Relaxed structures from a DFT study of an O vacancy near the interface of monoclinic HfO2(001) on amorphous SiO2

They can include metastable forms and reference structures, such as a clean host or a free molecule. Learned potentials proposed many of the starting structures, and made any amorphous part.

A periodic cell (Hf100O355Si78, charge -2), relaxed in HSE06:
533
Lattice="11.5873 11.5557 0 -11.3424 11.5557 0 0 0 26.6217" pbc="T T T"
O 3.461 11.323 0.048
O -0.954 1.82 0.117
O 0.538 4.075 0.066
O 2.875 8.608 0.075
O 7.934 8.823 0.124
O -3.506 8.854 0.126
O -8.002 11.316 0.099
O -0.837 13.391 0.118
O 0.659 15.636 0.067
O 2.997 20.2 0.094
O 1.135 6.729 0.153
O 1.301 18.286 0.215
O -5.147 15.693 0.314
O 6.292 15.724 0.317
O 0.586 9.322 0.395
O -1.821 5.295 0.54
O -8.562 13.845 0.508
O 2.915 13.859 0.517
O -1.697 16.856 0.525
O 0.709 20.861 0.528
O -3.876 11.834 0.617
O 7.572 11.812 0.634
Hf -5.756 11.411 0.696
Hf 5.671 11.402 0.714
O -5.982 7.038 0.755
O 5.409 7.016 0.828
Hf 3.492 6.768 1.026
Hf -1.424 9.024 0.976
Hf 3.699 18.355 0.952
Hf -1.357 20.566 0.995
Hf 0.794 2.235 1.236
Hf 0.914 13.773 1.246
Hf -3.696 4.498 1.264
Hf -3.565 16.043 1.279
Hf -2.206 12.347 1.43
Hf 9.24 12.345 1.415
Hf -6.583 14.742 1.406
Hf 4.861 14.762 1.399
Hf 2.408 10.084 1.514
Hf 0.168 5.61 1.603
Hf -9.056 10.099 1.562
Hf 0.258 17.135 1.602
Hf -4.611 7.997 1.699
Hf 6.785 7.999 1.721
O 3.66 4.863 1.765
O -10.141 11.868 1.787
O 1.331 11.868 1.75
O -3.004 14.245 1.845
O 8.448 14.249 1.815
O 3.751 16.477 1.757
O -5.586 9.737 1.902
O 5.851 9.752 1.91
O -0.815 7.363 2.011
O -0.714 18.903 2.01
O -1.359 10.689 2.394
O 10.126 10.691 2.4
O -5.859 12.987 2.367
O 5.614 13.02 2.364
O -3.695 6.172 2.485
O -3.591 17.726 2.474
O 0.911 3.775 2.551
O -8.17 8.352 2.567
O 3.318 8.403 2.556
O 1.045 15.326 2.556
O -0.636 1.743 2.746
O 1.784 6.281 2.717
O -2.827 8.661 2.747
O 8.619 8.666 2.73
O 3.837 11.014 2.732
O -7.603 10.953 2.79
O -0.495 13.269 2.762
O -5.027 15.564 2.838
O 6.44 15.587 2.833
O 1.799 17.823 2.834
O 1.113 9.671 3.055
O -7.798 14.385 3.23
O 3.705 14.434 3.234
O -1.015 16.658 3.23
O -1.078 5.153 3.272
O -3.208 12.109 3.289
O 8.275 12.122 3.293
O 1.372 21.286 3.274
O -5.573 7.581 3.489
O 5.901 7.587 3.528
Hf 2.63 4.624 3.689
Hf -1.908 7.005 3.749
Hf -11.137 11.546 3.659
Hf 0.416 11.473 3.659
Hf -4.187 13.846 3.71
Hf 7.274 13.854 3.693
Hf 2.76 16.179 3.704
Hf -1.855 18.514 3.716
Hf -6.615 9.349 3.752
Hf 4.757 9.368 3.779
Hf -7.373 12.604 4.037
Hf 4.105 12.607 4.028
Hf -2.777 10.306 4.108
Hf 8.638 10.297 4.114
Hf 1.893 19.483 4.138
Hf -0.597 3.351 4.158
Hf -5.118 5.701 4.188
Hf 1.842 8.056 4.208
Hf -0.466 14.882 4.165
Hf -5.045 17.259 4.2
O -9.408 12.318 4.421
O 2.069 12.425 4.37
O -2.604 3.054 4.505
O 4.335 5.345 4.486
O -4.796 10.011 4.478
O 6.651 10.037 4.474
O -2.471 14.578 4.526
O 4.464 16.959 4.484
O -0.158 7.649 4.573
O -0.112 19.103 4.572
O -0.92 10.584 5.042
O -5.486 12.864 5.038
O 6 12.902 5.039
O 1.301 3.585 5.1
O -3.217 5.951 5.128
O 10.542 10.539 5.05
O 1.443 15.213 5.107
O -3.115 17.475 5.125
O 3.812 8.108 5.181
O -7.815 8.253 5.159
O -0.319 1.45 5.336
O 2.056 5.979 5.346
O -2.437 8.39 5.4
O -7.078 10.713 5.355
O 4.404 10.774 5.35
O -0.174 13.049 5.369
O -4.721 15.309 5.395
O 6.741 15.358 5.392
O 2.209 17.639 5.422
O -2.387 19.929 5.377
O -3.185 11.326 5.92
O 8.284 11.302 5.934
O -7.748 13.584 5.912
O 3.727 13.608 5.908
O 1.489 20.523 5.923
O -0.961 4.372 5.96
O -0.834 15.94 5.96
O 5.966 6.54 6.089
O -5.48 6.616 6.055
Hf 1.591 1.731 6.28
Hf -2.971 4.062 6.348
Hf 6.267 10.95 6.305
Hf -5.173 10.969 6.295
Hf 1.725 13.297 6.278
Hf -2.853 15.614 6.347
Hf -0.493 20.173 6.339
Hf 3.869 6.401 6.375
Hf -0.458 8.63 6.35
Hf 4.078 17.919 6.372
Hf 2.964 9.601 6.554
Hf -8.355 9.654 6.744
Hf -1.431 11.988 6.698
Hf 10.024 11.967 6.709
Hf -6.035 14.323 6.721
Hf 5.45 14.311 6.709
Hf 0.786 5.05 6.769
Hf -3.712 7.371 6.793
Hf 0.903 16.622 6.783
Hf -3.656 18.889 6.792
O 2.074 11.421 6.987
O 4.348 4.525 7.149
O -4.721 9.137 7.119
O 6.733 9.111 7.104
O -9.326 11.436 7.051
O 9.1 13.794 7.135
O 4.501 16.097 7.144
O -0.163 6.834 7.224
O -2.362 13.804 7.152
O -0.019 18.411 7.241
O -0.602 10.301 7.627
O -0.462 21.83 7.647
O 1.649 3.342 7.714
O -5.136 12.613 7.665
O 6.349 12.63 7.655
O 1.778 14.913 7.714
O -2.889 5.656 7.773
O -7.455 7.962 7.767
O 3.991 7.97 7.809
O -2.76 17.206 7.783
O -6.673 10.518 7.934
O 4.84 10.54 7.93
O 0.106 1.282 7.951
O 2.41 5.903 8.025
O 0.229 12.846 7.965
O -4.323 15.185 8
O 7.153 15.188 7.993
O 2.581 17.474 8.043
O -1.976 19.744 8.039
O -2.106 8.182 8.079
O 1.84 9.232 8.358
O -2.529 11.639 8.514
O 8.953 11.636 8.525
O 4.405 13.987 8.533
O 2.134 20.849 8.509
O -0.317 4.692 8.616
O -7.064 13.982 8.551
O -0.183 16.26 8.621
O -4.791 7.037 8.684
O 6.675 7.038 8.692
Hf 1.093 11.088 8.837
Hf -5.788 8.804 8.935
Hf 5.645 8.817 8.906
Hf -10.378 11.105 8.872
Hf -3.434 13.43 8.898
Hf 8.033 13.427 8.892
Hf 3.323 4.21 8.955
Hf 3.449 15.758 8.963
Hf -1.23 6.504 9.065
Hf -1.108 18.063 9.063
Hf -2.094 9.84 9.341
Hf 4.837 12.139 9.258
Hf -6.637 12.15 9.283
Hf 0.159 2.89 9.366
Hf -4.363 5.209 9.424
Hf 2.476 7.575 9.383
Hf 9.369 9.826 9.354
Hf 0.282 14.441 9.368
Hf -4.244 16.768 9.43
Hf 2.614 19.104 9.448
O 2.835 11.784 9.642
O -4.074 9.533 9.744
O 7.393 9.529 9.735
O -8.634 11.803 9.672
O -1.826 2.432 9.876
O 0.521 7.096 9.915
O -1.704 13.986 9.883
O -6.247 16.451 9.861
O 5.22 16.451 9.86
O 0.653 18.656 9.926
O -0.224 10.134 10.187
O 6.714 12.392 10.249
O -0.09 21.678 10.205
O 2.018 3.172 10.306
O -4.758 12.397 10.258
O 2.143 14.731 10.302
O -2.508 5.374 10.399
O -7.042 7.732 10.391
O 4.413 7.739 10.393
O -2.383 16.935 10.408
O 0.466 0.982 10.548
O -6.326 10.224 10.515
O 5.139 10.228 10.506
O 0.596 12.544 10.543
O -4.006 14.846 10.534
O 7.457 14.844 10.525
O 2.823 5.6 10.612
O 2.955 17.149 10.635
O -1.649 19.461 10.74
O -1.773 7.903 10.756
O 2.106 8.873 11.022
O 8.969 10.945 11.143
O -2.498 10.954 11.141
O -7.025 13.168 11.076
O 4.441 13.169 11.059
O 2.231 20.391 11.107
O -0.212 3.87 11.254
O -0.089 15.426 11.256
O -4.75 6.124 11.521
Hf -9.022 12.763 11.52
Hf 2.45 12.758 11.5
O -4.634 17.681 11.522
Hf -2.248 3.627 11.576
Hf 4.699 5.947 11.595
Hf 7.06 10.445 11.592
Hf -4.401 10.454 11.604
Hf -2.126 15.183 11.581
Hf 4.835 17.48 11.616
Hf 0.113 8.263 11.681
Hf 0.237 19.806 11.705
Hf -0.709 11.541 11.813
Hf 10.753 11.527 11.825
Hf 6.25 13.748 11.777
Hf -5.215 13.759 11.789
Hf -7.618 9.467 11.893
Hf 3.838 9.466 11.866
Hf 1.56 4.595 12.003
Hf 1.677 16.14 12.021
O 3.012 11.137 12.342
Hf -3.047 7.032 12.376
O -3.936 8.76 12.392
O 7.534 8.756 12.39
O -8.446 11.14 12.356
Hf -2.932 18.582 12.377
O 1.466 6.914 12.548
O -6.338 15.409 12.487
O 5.131 15.408 12.481
O 1.583 18.428 12.569
O -0.429 9.85 12.698
O -0.319 21.393 12.716
O 2.535 2.893 12.843
O -1.711 13.203 12.8
O 9.756 13.196 12.799
O 2.662 14.439 12.836
O -4.147 12.229 12.883
O 7.319 12.225 12.874
O -7.465 7.715 13.002
O 3.99 7.741 13.003
O -3.732 14.628 13.043
O 7.736 14.625 13.031
O -2.103 4.942 13.081
O -6.012 10.504 13.089
O 5.449 10.503 13.076
O 0.805 12.214 13.15
O -1.989 16.491 13.093
O 3.282 5.411 13.244
O -0.979 7.081 13.186
O -10.66 12.206 13.157
O -0.857 18.622 13.182
O 3.412 16.945 13.265
Si -7.35 14.662 13.532
Si 4.117 14.657 13.526
O 0.494 4.808 13.64
Si 2.707 6.898 13.573
O -6.575 13.154 13.612
O 4.9 13.154 13.594
Si -3.099 13.261 13.64
Si 8.364 13.257 13.632
Si 2.838 18.434 13.581
O 0.603 16.334 13.654
Si -0.868 5.588 13.924
Si -0.75 17.132 13.932
Si -6.318 11.605 14.231
Si 5.147 11.604 14.218
O 1.593 9.816 14.267
O 1.721 21.368 14.271
O -3.396 6.912 14.365
Si 0.809 11.273 14.449
O -3.268 18.474 14.37
Si -10.65 11.269 14.46
O -0.696 11.01 15.047
O -7.454 15.093 15.043
O 4.015 15.07 15.042
O 2.286 7.397 15.059
O -7.543 11.044 15.083
O 10.78 11.006 15.069
O 3.911 11.066 15.066
O 2.422 18.95 15.063
O -3.154 13.237 15.267
O 8.308 13.235 15.259
O -5.215 11.801 15.386
O 6.246 11.8 15.378
O -1.051 5.362 15.527
Si 1.608 8.794 15.532
O -0.926 16.925 15.536
Si 1.732 20.341 15.533
O -2.503 9.09 15.564
O 8.959 9.097 15.58
O -9.84 11.947 15.715
O 1.61 11.946 15.714
Si -3.239 7.642 15.768
Si -3.115 19.2 15.776
O 0.067 8.653 15.977
Si -1.121 9.77 16.005
O 0.187 20.186 15.959
Si -0.99 21.313 16.016
Si -4.463 12.941 16.224
Si 7.002 12.937 16.218
Si -8.577 11.111 16.299
Si 2.884 11.121 16.289
O -4.692 7.847 16.426
O 6.774 7.838 16.436
O -5.357 14.291 16.431
O 6.109 14.288 16.437
Si -6.748 15.135 16.478
Si 4.718 15.134 16.476
O -9.017 9.584 16.68
O 2.46 9.589 16.67
O 4.771 5.149 16.793
O 4.885 16.708 16.776
O -2.438 6.865 16.977
O -2.309 18.428 16.985
Si -1.21 5.826 17.061
Si -1.082 17.388 17.07
O -1.255 10.343 17.494
O 10.246 10.304 17.517
O -7.828 14.51 17.492
O 3.638 14.521 17.497
O 0.15 6.545 17.56
O -7.953 11.864 17.572
O 3.51 11.875 17.561
O 0.279 18.105 17.573
O -6.89 7.704 17.657
O 4.571 7.704 17.658
O -4.148 12.337 17.691
O 7.328 12.327 17.68
Si -5.382 8.314 17.788
Si 6.08 8.31 17.794
Si 4.195 6.147 17.934
O -5.15 9.9 17.876
O 6.317 9.896 17.876
Si 4.322 17.701 17.929
O 2.616 5.991 18.123
O 2.745 17.549 18.14
O -1.444 4.663 18.211
O -1.319 16.223 18.216
Si -8.28 13.241 18.363
Si 3.186 13.247 18.36
O 1.491 1.713 18.696
Si -4.441 11.09 18.71
Si 7.033 11.085 18.704
O 1.614 13.278 18.693
Si 1.195 6.364 18.767
Si 1.322 17.921 18.781
Si -1.412 10.6 19.062
Si 10.064 10.584 19.078
O -4.816 7.699 19.191
O 6.635 7.7 19.204
O 4.957 5.668 19.272
O 5.104 17.214 19.253
O -3.006 10.706 19.374
O 8.466 10.694 19.367
O -0.609 11.942 19.441
O 10.857 11.934 19.447
O 1.319 7.721 19.613
O 1.443 19.275 19.633
Si -0.757 4.378 19.684
O 0.649 5.181 19.721
O -7.378 13.29 19.683
O 4.093 13.29 19.678
Si -0.637 15.936 19.689
O 0.771 16.738 19.733
Si 0.504 13.029 19.848
Si 0.381 1.468 19.852
O -0.721 9.395 19.897
O -5.524 11.398 19.864
O 5.954 11.405 19.859
O -0.596 20.948 19.942
O -0.448 2.834 20
O -0.326 14.393 20.004
Si -5.328 6.437 20.058
Si 6.121 6.438 20.072
O -4.086 5.461 20.325
O -3.981 17.011 20.324
O 1.817 10.13 20.432
Si 0.721 8.927 20.476
O -9.645 10.124 20.458
Si 0.85 20.474 20.509
Si -6.53 12.356 20.68
Si 4.941 12.354 20.673
O -1.678 4.866 20.921
O -1.566 16.422 20.921
O -10.161 12.554 21.2
O 1.309 12.554 21.191
O -6.013 6.833 21.479
O 5.448 6.828 21.5
O 3.804 11.546 21.532
O -7.666 11.555 21.549
O -5.515 13.294 21.496
O 5.948 13.289 21.504
Si -3.141 5.018 21.557
Si -9.269 11.237 21.59
Si 2.201 11.234 21.569
Si -3.029 16.579 21.555
O 0.534 8.492 22.025
O -6.133 15.763 22.004
O 5.351 15.767 21.988
O -3.607 15.161 22.15
O 7.87 15.152 22.14
O 0.683 20.031 22.059
Si -5.107 14.567 22.38
Si 6.367 14.566 22.376
Si 5.026 5.709 22.595
Si 5.154 17.269 22.572
O -3.17 6.193 22.69
O -3.054 17.766 22.676
O -9.747 10.604 23.021
O 1.729 10.598 22.998
O 3.661 17.391 23.108
O 3.544 5.849 23.151
Si 0.758 9.326 23.393
Si 0.869 20.887 23.42
O -5.461 5.855 23.85
O -5.288 14.013 23.896
O 6.186 14.034 23.898
O -5.325 17.391 23.861
O -0.571 21.371 23.938
Si -4.059 6.608 24.002
O -0.66 9.818 23.96
Si -3.939 18.174 23.993
O -4.325 8.168 24.272
O 7.11 8.174 24.263
O 10.253 12.247 24.345
O -1.195 12.257 24.336
O -0.216 2.967 24.433
O 1.711 4.66 24.368
O -0.113 14.547 24.431
O 1.843 16.216 24.375
O 1.371 8.373 24.537
O -3.161 10.401 24.491
O 8.28 10.399 24.507
Si 3.215 5.168 24.597
O -7.808 12.975 24.594
O 3.656 13.017 24.584
Si 3.345 16.736 24.569
O 1.454 19.97 24.609
O -0.757 5.477 24.767
Si -1.639 10.767 24.81
Si 9.805 10.755 24.812
O -0.609 17.064 24.767
Si -6.534 13.975 24.907
Si 4.939 13.999 24.91
O -7.191 15.436 24.916
O 4.289 15.466 24.922
Si 0.337 4.345 25.083
Si 0.463 15.912 25.085
Si -0.361 1.593 25.222
Si -0.243 13.172 25.222
O -3.311 6.001 25.303
Si -4.166 9.418 25.312
Si 7.272 9.41 25.322
O -3.171 17.586 25.287
O -5.498 10.203 25.719
O 5.946 10.198 25.735
O -10.205 12.597 25.666
O 1.263 12.643 25.665
O 3.576 17.788 25.709
Si -1.774 6.199 25.79
O 3.434 6.176 25.772
Si -1.641 17.774 25.783
O -1.346 7.712 26.003
Si -8.573 12.637 25.988
Si 2.896 12.664 25.978
O -1.191 19.281 26.011
Si 1.39 8.198 26.142
Si 1.495 19.768 26.211
O 9.974 10.748 26.423
O -1.489 10.773 26.422
O -6.125 13.38 26.372
O 5.339 13.4 26.374
